Relaxed structures: Pnma LaLuO3(100) on Pn-3m Cu2O(110)

1 cell of LaLuO3(100) on 2 of Cu2O(110), with [001] along [1-10]; the film is strained by +3.8% and +2.2% in the plane and −2.3% along its normal. The learned potential PET-MAD placed the film on the substrate, for up to three pairs of terminations. DFT then relaxed up to 6 Å on each side of the interface, with the rest of the substrate held and the rest of the film rigid, and the same atoms of each slab alone.

The interface (64 Cu, 14 La, 14 Lu and 74 O atoms), relaxed in r2SCAN+rVV10:
166
Lattice="0 5.996 0 -8.4796 0 0 0 0 56" pbc="T T F"
Cu -6.662 3.002 6.621
Cu -2.422 3.002 6.621
O -6.235 0.005 7.303
O -1.995 0.005 7.303
O -8.43 3.002 7.274
O -4.191 3.002 7.274
Cu -5.117 1.411 7.432
Cu -0.877 1.411 7.432
Cu -5.115 4.595 7.436
Cu -0.875 4.595 7.436
Cu -7.337 0.005 8.75
Cu -3.097 0.005 8.75
Cu -7.556 2.997 8.937
Cu -3.316 2.997 8.937
O -8.429 0.005 10.25
O -4.189 0.005 10.25
Cu -5.24 1.518 10.293
Cu -1 1.518 10.293
O -6.327 3.004 10.317
O -2.087 3.004 10.317
Cu -5.236 4.486 10.288
Cu -0.996 4.486 10.288
Cu -7.42 0 11.772
Cu -3.18 0 11.772
Cu -7.42 2.998 11.772
Cu -3.18 2.998 11.772
O -6.36 0 13.271
O -2.12 0 13.271
Cu -5.3 1.499 13.271
Cu -1.06 1.499 13.271
O -4.24 2.998 13.271
O 0 2.998 13.271
Cu -5.3 4.497 13.271
Cu -1.06 4.497 13.271
Cu -7.42 0 14.77
Cu -3.18 0 14.77
Cu -7.42 2.998 14.77
Cu -3.18 2.998 14.77
O -4.24 0 16.269
O 0 0 16.269
Cu -5.3 1.499 16.269
Cu -1.06 1.499 16.269
O -6.36 2.998 16.269
O -2.12 2.998 16.269
Cu -5.3 4.497 16.269
Cu -1.06 4.497 16.269
Cu -7.42 0 17.768
Cu -3.18 0 17.768
Cu -7.42 2.998 17.768
Cu -3.18 2.998 17.768
O -6.36 0 19.267
O -2.12 0 19.267
Cu -5.3 1.499 19.267
Cu -1.06 1.499 19.267
O -4.24 2.998 19.267
O 0 2.998 19.267
Cu -5.3 4.497 19.267
Cu -1.06 4.497 19.267
Cu -7.42 0 20.766
Cu -3.18 0 20.766
Cu -7.42 2.998 20.766
Cu -3.18 2.998 20.766
O -4.24 0 22.265
O 0 0 22.265
Cu -5.3 1.499 22.265
Cu -1.06 1.499 22.265
O -6.36 2.998 22.265
O -2.12 2.998 22.265
Cu -5.3 4.497 22.265
Cu -1.06 4.497 22.265
Cu -7.42 0 23.764
Cu -3.18 0 23.764
Cu -7.42 2.998 23.764
Cu -3.18 2.998 23.764
O -6.18 0.011 25.104
O -1.956 0.006 25.107
Cu -5.15 1.534 25.182
Cu -0.914 1.532 25.18
Cu -5.157 4.473 25.184
Cu -0.923 4.465 25.18
O -8.298 2.998 25.406
O -4.068 3.004 25.398
Cu -7.507 0.008 26.366
Cu -3.283 0.011 26.383
Cu -7.53 2.908 27.132
Cu -3.307 2.907 27.112
O -0.449 5.871 27.545
O -4.642 5.885 27.654
Cu -1.299 4.244 28
Cu -5.599 1.404 28.123
Cu -1.369 1.409 28.061
Cu -5.535 4.282 28.056
O -2.333 2.84 28.731
O -6.537 2.853 28.76
Cu -7.634 5.655 28.813
Cu -3.252 5.695 28.834
O -2.313 5.406 30.346
O -6.875 5.426 30.421
Lu -6.812 3.317 31.028
Lu -2.441 3.325 31.017
O -0.382 2.64 31.198
La -4.677 0.103 31.371
O -4.622 3.756 31.381
La -0.434 0.322 31.473
O -6.276 1.59 32.336
O -2.977 1.567 32.301
O -7.209 4.458 32.895
O -2.019 4.48 32.864
La -4.641 3.122 33.746
O -0.4 0.916 33.838
O -4.638 5.618 34.035
Lu -6.787 0.272 34.07
Lu -2.497 0.271 34.063
La -0.39 3.33 34.137
O -6.178 2.005 35.23
O -3.097 2.006 35.221
O -7.318 5.066 35.775
O -1.984 5.056 35.773
La -4.634 0.341 36.687
O -0.397 2.563 36.658
Lu -6.756 3.261 36.927
Lu -2.518 3.262 36.925
La -0.4 0.185 37.162
O -4.64 3.957 37.194
O -6.194 1.456 38.076
O -3.046 1.463 38.073
O -7.291 4.462 38.688
O -1.958 4.452 38.686
O -0.399 0.956 39.566
La -4.64 3.179 39.6
Lu -6.756 0.262 39.835
Lu -2.517 0.262 39.834
La -0.395 3.341 40.071
O -4.636 5.557 40.103
O -6.222 2.058 40.989
O -3.08 2.066 40.987
O -7.318 5.066 41.596
O -1.984 5.056 41.593
La -4.634 0.341 42.508
O -0.397 2.563 42.479
Lu -6.756 3.261 42.748
Lu -2.518 3.262 42.746
La -0.4 0.185 42.983
O -4.64 3.957 43.014
O -6.194 1.456 43.897
O -3.046 1.463 43.894
O -7.291 4.462 44.508
O -1.958 4.452 44.507
La -4.633 3.189 45.38
O -0.391 0.91 45.503
Lu -6.742 0.23 45.696
Lu -2.519 0.226 45.692
La -0.383 3.391 45.967
O -4.63 5.556 45.985
O -6.272 2.149 46.702
O -3.01 2.129 46.715
O -7.317 4.944 47.432
O -1.944 4.941 47.431
O -0.39 2.665 48.343
La -4.623 0.162 48.486
Lu -6.644 3.061 48.524
Lu -2.615 3.057 48.525
La -0.388 0.377 48.671
O -4.627 3.857 48.825
O -6.596 1.087 49.361
O -2.655 1.085 49.373

The strained slab of Pnma LaLuO3(100) alone (14 La, 14 Lu and 42 O atoms), relaxed in r2SCAN+rVV10:
70
Lattice="0 5.996 0 -8.4796 0 0 0 0 33.6" pbc="T T F"
O -6.928 5.396 7.314
O -2.377 5.396 7.311
O -0.413 2.675 7.863
La -4.653 0.125 8.052
Lu -6.871 3.444 8.144
Lu -2.434 3.444 8.142
La -0.414 0.345 8.174
O -4.652 3.801 8.29
O -6.24 1.576 9.23
O -3.064 1.576 9.228
O -7.237 4.371 9.941
O -2.066 4.372 9.938
O -0.413 0.926 10.665
La -4.651 3.115 10.7
Lu -6.791 0.275 10.952
Lu -2.514 0.273 10.951
O -4.653 5.601 11.037
La -0.413 3.297 11.233
O -6.229 2.006 12.166
O -3.071 2.004 12.164
O -7.33 5.071 12.727
O -1.996 5.062 12.725
La -4.645 0.346 13.639
O -0.408 2.568 13.61
Lu -6.768 3.267 13.879
Lu -2.53 3.268 13.877
La -0.411 0.191 14.114
O -4.652 3.962 14.146
O -6.206 1.462 15.028
O -3.058 1.468 15.025
O -7.302 4.467 15.639
O -1.969 4.458 15.638
O -0.41 0.961 16.517
La -4.651 3.184 16.552
Lu -6.768 0.268 16.787
Lu -2.529 0.268 16.786
La -0.406 3.346 17.023
O -4.647 5.562 17.055
O -6.234 2.064 17.941
O -3.092 2.071 17.939
O -7.33 5.071 18.547
O -1.996 5.062 18.545
O -0.408 2.568 19.431
La -4.645 0.346 19.459
Lu -6.768 3.267 19.699
Lu -2.53 3.268 19.698
La -0.411 0.191 19.934
O -4.652 3.962 19.966
O -6.206 1.462 20.849
O -3.058 1.468 20.846
O -7.302 4.467 21.46
O -1.969 4.458 21.459
La -4.644 3.194 22.332
O -0.402 0.915 22.455
Lu -6.753 0.235 22.648
Lu -2.53 0.232 22.644
La -0.395 3.397 22.919
O -4.641 5.561 22.937
O -3.022 2.134 23.667
O -6.283 2.154 23.653
O -7.328 4.949 24.384
O -1.956 4.946 24.383
O -0.401 2.67 25.295
La -4.634 0.167 25.438
Lu -6.655 3.067 25.476
Lu -2.626 3.062 25.477
La -0.399 0.382 25.623
O -4.639 3.862 25.777
O -6.607 1.093 26.313
O -2.666 1.091 26.324
